Relaxed crystal structures

H6Si2O (P21), relaxed in r2SCAN+D4:
{"group": "P2_1", "cell": {"a": 4.532, "b": 7.727, "c": 6.754, "beta": 113}, "sites": [["O", "2a", 0.0783, 0, 0.2211], ["Si", "2a", 0.0362, 0.1713, 0.0692], ["Si", "2a", 0.0864, 0.9312, 0.4526], ["H", "2a", -0.0485, 0.3234, 0.1708], ["H", "2a", 0.3424, 0.2056, 0.0456], ["H", "2a", 0.7788, 0.1373, 0.857], ["H", "2a", 0.2589, 0.7637, 0.5022], ["H", "2a", 0.2561, 0.0558, 0.6263], ["H", "2a", 0.7531, -0.0935, 0.4354]]}

Si2NH7 (P21), relaxed in r2SCAN+D4:
{"group": "P2_1", "cell": {"a": 4.676, "b": 7.671, "c": 6.409, "beta": 104.23}, "sites": [["N", "2a", 0.2617, 0, 0.2091], ["Si", "2a", 0.0917, 0.1724, 0.0541], ["Si", "2a", 0.2134, 0.9372, 0.4571], ["H", "2a", 0.436, 0.9448, 0.167], ["H", "2a", 0.9117, 0.1139, 0.8418], ["H", "2a", 0.8962, 0.2537, 0.1768], ["H", "2a", 0.3109, 0.3018, 1.0175], ["H", "2a", 0.3345, 0.0633, 0.6329], ["H", "2a", 0.8923, 0.9216, 0.4421], ["H", "2a", 0.36, 0.7672, 0.5155]]}

Si4ONH13 (P1), relaxed in r2SCAN+D4:
{"group": "P1", "cell": {"a": 4.505, "b": 7.69, "c": 6.479, "alpha": 89.96, "beta": 102.09, "gamma": 90.64}, "sites": [["N", "1a", 0.2617, 0, 0.2091], ["Si", "1a", 0.0956, 0.1745, 0.062], ["Si", "1a", 0.2101, 0.9338, 0.4543], ["H", "1a", 0.4457, 0.9497, 0.165], ["H", "1a", 0.8777, 0.1177, 0.8684], ["H", "1a", 0.9225, 0.2706, 0.1956], ["H", "1a", 0.3283, 0.2896, 0.0003], ["H", "1a", 0.3529, 0.0504, 0.6309], ["H", "1a", 0.8789, 0.929, 0.4482], ["H", "1a", 0.3381, 0.7578, 0.4968], ["O", "1a", 0.8121, 0.5202, 0.7782], ["Si", "1a", 0.9516, 0.682, 0.9349], ["Si", "1a", 0.8483, 0.4383, 0.5508], ["H", "1a", 0.1648, 0.613, 0.1212], ["H", "1a", 0.1117, 0.8055, 0.8194], ["H", "1a", 0.6969, 0.7712, 1.0011], ["H", "1a", 0.7249, 0.5593, 0.3762], ["H", "1a", 0.1741, 0.4089, 0.5546], ["H", "1a", 0.679, 0.2717, 0.5177]]}

SiH3(OH) (Cc), relaxed in r2SCAN+D4:
{"group": "Cc", "cell": {"a": 7.596, "b": 7.822, "c": 4.715, "beta": 109.35}, "sites": [["O", "4a", 0, 0.9129, 0], ["Si", "4a", 0.1821, 0.7894, 0.1828], ["H", "4a", 0.2361, 0.7048, 0.9438], ["H", "4a", 0.3325, 0.9019, 0.3707], ["H", "4a", 0.1233, 0.6647, 0.3696], ["H", "4a", 0.9679, 0.9866, 0.1437]]}

SiH3(OH) (Cc), relaxed in rev-vdW-DF2:
{"group": "Cc", "cell": {"a": 7.882, "b": 7.853, "c": 4.643, "beta": 111.28}, "sites": [["O", "4a", 0, 0.9103, 0], ["Si", "4a", 0.1839, 0.7865, 0.1826], ["H", "4a", 0.2337, 0.7123, 0.9293], ["H", "4a", 0.3289, 0.9005, 0.3879], ["H", "4a", 0.1306, 0.6534, 0.3624], ["H", "4a", 0.9744, 0.9837, 0.1549]]}

SiH3(NH2) (Cmc21), relaxed in r2SCAN+D4:
{"group": "Cmc2_1", "cell": {"a": 7.07, "b": 5.506, "c": 7.55}, "sites": [["N", "4a", 0, 0.2409, 0], ["H", "4a", 0, 0.2569, 0.3605], ["H", "8b", 0.116, 0.1414, 0.9709], ["H", "8b", 0.1744, 0.4463, 0.6917], ["Si", "4a", 0, 0.4052, 0.1953]]}

SiH3(NH2) (Cmc21), relaxed in r2SCAN+D4:
{"group": "Cmc2_1", "cell": {"a": 7.633, "b": 5.122, "c": 6.658}, "sites": [["N", "4a", 0, 0.2021, 0], ["Si", "4a", 0, 0.0087, 0.2512], ["H", "4a", 0, 0.2537, 0.3714], ["H", "8b", 0.172, 0.8921, 0.1954], ["H", "8b", 0.1055, 0.3237, -0.0009]]}

Si2H5O(OH) (P21), relaxed in r2SCAN+D4:
{"group": "P2_1", "cell": {"a": 6.817, "b": 4.684, "c": 7.093, "beta": 94.21}, "sites": [["O", "2a", 0.0373, 0, 0.0926], ["Si", "2a", 0.1768, 0.0539, 0.2897], ["O", "2a", 0.3936, 0.9175, 0.2754], ["Si", "2a", 0.6172, 0.9482, 0.2081], ["H", "2a", 0.6136, 0.9196, 0.9994], ["H", "2a", 0.6986, 0.2298, 0.2659], ["H", "2a", 0.7359, 0.7153, 0.2983], ["H", "2a", 0.1905, 0.3656, 0.3226], ["H", "2a", 0.0842, 0.9016, 0.4415], ["H", "2a", 1.0091, 0.1729, 0.0163]]}

Si3H8O(OH)2 (P1), relaxed in r2SCAN+D4:
{"group": "P1", "cell": {"a": 5.809, "b": 7.22, "c": 4.545, "alpha": 86.85, "beta": 103.3, "gamma": 78.31}, "sites": [["O", "1a", 0.107, 0.93, 0.046], ["Si", "1a", 0.388, 0.9557, 0.1933], ["H", "1a", 0.4119, 0.9792, 0.5192], ["H", "1a", 0.4258, 0.1255, 0.0289], ["H", "1a", 0.5605, 0.7837, 0.1512], ["H", "1a", 0.0029, 0.9611, 0.1871], ["O", "1a", 0.866, 0.0632, 0.463], ["Si", "1a", 0.7798, 0.297, 0.4093], ["O", "1a", 0.9971, 0.3883, 0.5916], ["Si", "1a", 0.0515, 0.5714, 0.7741], ["H", "1a", 0.7365, 0.3454, 0.078], ["H", "1a", 0.5577, 0.3639, 0.5153], ["H", "1a", 0.2053, 0.4999, 0.0821], ["H", "1a", 0.1809, 0.6773, 0.6031], ["H", "1a", 0.8168, 0.6919, 0.7893], ["H", "1a", 0.9477, 0.0079, 0.6736]]}
